Relaxed structures: P63/mmc Zr(0001) on R-3m NaLuS2(10-14)

10 cells of Zr(0001) on 3 of NaLuS2(10-14), with [5-4-10] along [3-2-1-1]; the film is strained by +2.9% and −1.7% in the plane and −0.5% along its normal. The learned potential PET-MAD placed the film on the substrate, for up to three pairs of terminations. DFT then relaxed up to 6 Å on each side of the interface, with the rest of the substrate held and the rest of the film rigid, and the same atoms of each slab alone.

The interface (Lu21Na21S42Zr50), relaxed in r2SCAN+rVV10:
134
Lattice="3.8648 7.9165 0 -7.7297 7.9165 0 0 0 43.2" pbc="T T F"
S -5.793 6.633 6.913
S -1.929 6.633 6.913
S 1.936 6.633 6.913
Na -3.861 4.527 7.03
Na 0.004 4.527 7.03
Na -3.861 12.443 7.03
S -1.93 2.329 7.141
S -5.795 10.246 7.141
S -1.93 10.246 7.141
Lu 0.002 0.44 7.241
Lu -3.863 8.357 7.241
Lu 0.002 8.357 7.241
S 0.001 0.579 9.81
Lu -1.932 2.466 9.813
Na -5.797 6.378 9.794
Na -1.932 6.378 9.794
Na 1.932 6.379 9.794
S -3.863 8.496 9.81
S 0.001 8.496 9.81
Lu -5.797 10.383 9.813
Lu -1.932 10.383 9.813
S -3.864 4.301 9.91
S 0 4.301 9.91
S -3.864 12.217 9.91
S -1.932 2.478 12.508
S -5.797 10.394 12.508
S -1.932 10.394 12.508
Na 0 0.369 12.597
Lu -3.865 4.328 12.597
Lu 0 4.328 12.597
Na -3.865 8.286 12.597
Na 0 8.286 12.597
Lu -3.865 12.244 12.597
S -5.797 6.177 12.685
S -1.932 6.177 12.685
S 1.932 6.177 12.685
S -3.865 4.365 15.273
S 0 4.365 15.273
S -3.865 12.281 15.273
S 0 0.148 15.449
Na -1.932 2.256 15.361
Lu -5.797 6.214 15.361
Lu -1.932 6.214 15.361
Lu 1.932 6.214 15.361
S -3.865 8.064 15.449
S 0 8.064 15.449
Na -5.797 10.173 15.361
Na -1.932 10.173 15.361
S -5.797 6.252 18.037
S -1.932 6.252 18.037
S 1.932 6.252 18.037
Lu 0 0.185 18.126
Na -3.865 4.143 18.126
Na 0 4.143 18.126
Lu -3.865 8.101 18.126
Lu 0 8.101 18.126
Na -3.865 12.059 18.126
S -1.932 2.034 18.214
S -5.797 9.951 18.214
S -1.932 9.951 18.214
S 0.015 0.209 20.776
Na -1.945 5.99 20.837
S -3.853 8.147 20.792
S -0.037 8.132 20.798
Lu -1.928 2.049 20.928
S -0.011 3.92 20.919
Na -5.769 6.019 20.865
Na 1.911 6.044 20.857
Lu -5.782 10.025 20.917
Lu -1.959 10.02 20.901
S 0 11.817 20.928
S -3.855 11.885 20.979
Na -7.604 7.895 23.391
Na -3.837 7.873 23.411
Na -0.153 7.877 23.434
Lu 0.065 3.966 23.518
Lu -0.032 11.744 23.532
S -5.758 10.045 23.627
Lu -3.928 12.081 23.631
S -1.88 2.014 23.672
S -2.084 10.082 23.834
S -1.962 5.53 24.109
S -5.615 5.806 24.052
S 1.783 5.912 24.141
Zr 2.004 8.037 26.003
Zr 0.542 2.175 26.124
Zr -2.273 3.365 26.118
Zr -4.174 9.7 26.069
Zr -0.231 5.87 26.159
Zr -3.44 6.357 26.174
Zr -1.885 11.927 26.193
Zr -6.536 7.094 26.302
Zr -1.126 8.858 26.377
Zr -4.938 12.734 26.565
Zr -0.679 3.939 28.631
Zr -4.629 7.865 28.619
Zr 0.813 9.483 28.631
Zr -0.109 0.663 28.695
Zr -3.873 4.611 28.672
Zr 1.465 6.378 28.726
Zr -1.652 6.957 28.747
Zr -2.453 10.248 28.723
Zr -5.526 10.815 28.758
Zr -3.002 13.38 28.815
Zr 0.473 2.43 31.289
Zr -2.619 3.222 31.289
Zr -0.3 5.597 31.289
Zr -3.392 6.388 31.289
Zr -6.484 7.18 31.289
Zr 2.019 7.972 31.289
Zr -1.073 8.763 31.289
Zr -4.165 9.555 31.289
Zr -1.846 11.93 31.289
Zr -4.938 12.721 31.289
Zr -0.056 0.658 33.89
Zr -0.829 3.825 33.89
Zr -3.921 4.616 33.89
Zr 1.49 6.2 33.89
Zr -1.602 6.991 33.89
Zr -4.694 7.783 33.89
Zr 0.717 9.366 33.89
Zr -2.375 10.158 33.89
Zr -5.467 10.95 33.89
Zr -3.148 13.325 33.89
Zr 0.468 2.433 36.305
Zr -2.624 3.225 36.305
Zr -0.305 5.6 36.305
Zr -3.397 6.391 36.305
Zr -6.489 7.183 36.305
Zr 2.014 7.975 36.305
Zr -1.078 8.766 36.305
Zr -4.17 9.558 36.305
Zr -1.851 11.933 36.305
Zr -4.943 12.725 36.305

The strained slab of P63/mmc Zr(0001) alone (Zr50), relaxed in r2SCAN+rVV10:
50
Lattice="3.8648 7.9165 0 -7.7297 7.9165 0 0 0 24" pbc="T T F"
Zr 0.485 2.533 6.982
Zr -2.619 3.324 6.984
Zr -0.285 5.696 6.986
Zr -3.392 6.494 6.983
Zr -6.469 7.28 6.986
Zr 2.017 8.077 6.98
Zr -1.059 8.864 6.984
Zr -4.166 9.658 6.983
Zr -1.834 12.03 6.984
Zr -4.938 12.827 6.984
Zr -0.055 0.786 9.388
Zr -0.826 3.952 9.393
Zr -3.92 4.752 9.391
Zr 1.493 6.338 9.393
Zr -1.599 7.118 9.391
Zr -4.692 7.919 9.395
Zr 0.717 9.501 9.393
Zr -2.373 10.284 9.392
Zr -5.466 11.085 9.391
Zr -3.145 13.451 9.393
Zr 0.476 2.519 12.005
Zr -2.616 3.311 12.005
Zr -0.297 5.686 12.005
Zr -3.389 6.478 12.005
Zr -6.481 7.269 12.005
Zr 2.022 8.061 12.005
Zr -1.07 8.853 12.005
Zr -4.162 9.644 12.005
Zr -1.843 12.019 12.005
Zr -4.935 12.811 12.005
Zr -0.053 0.748 14.606
Zr -0.826 3.914 14.606
Zr -3.918 4.706 14.606
Zr 1.493 6.289 14.606
Zr -1.599 7.081 14.606
Zr -4.691 7.872 14.606
Zr 0.72 9.456 14.606
Zr -2.372 10.247 14.606
Zr -5.464 11.039 14.606
Zr -3.145 13.414 14.606
Zr 0.471 2.522 17.02
Zr -2.621 3.314 17.02
Zr -0.302 5.689 17.02
Zr -3.394 6.481 17.02
Zr -6.486 7.272 17.02
Zr 2.017 8.064 17.02
Zr -1.075 8.856 17.02
Zr -4.167 9.647 17.02
Zr -1.848 12.022 17.02
Zr -4.94 12.814 17.02
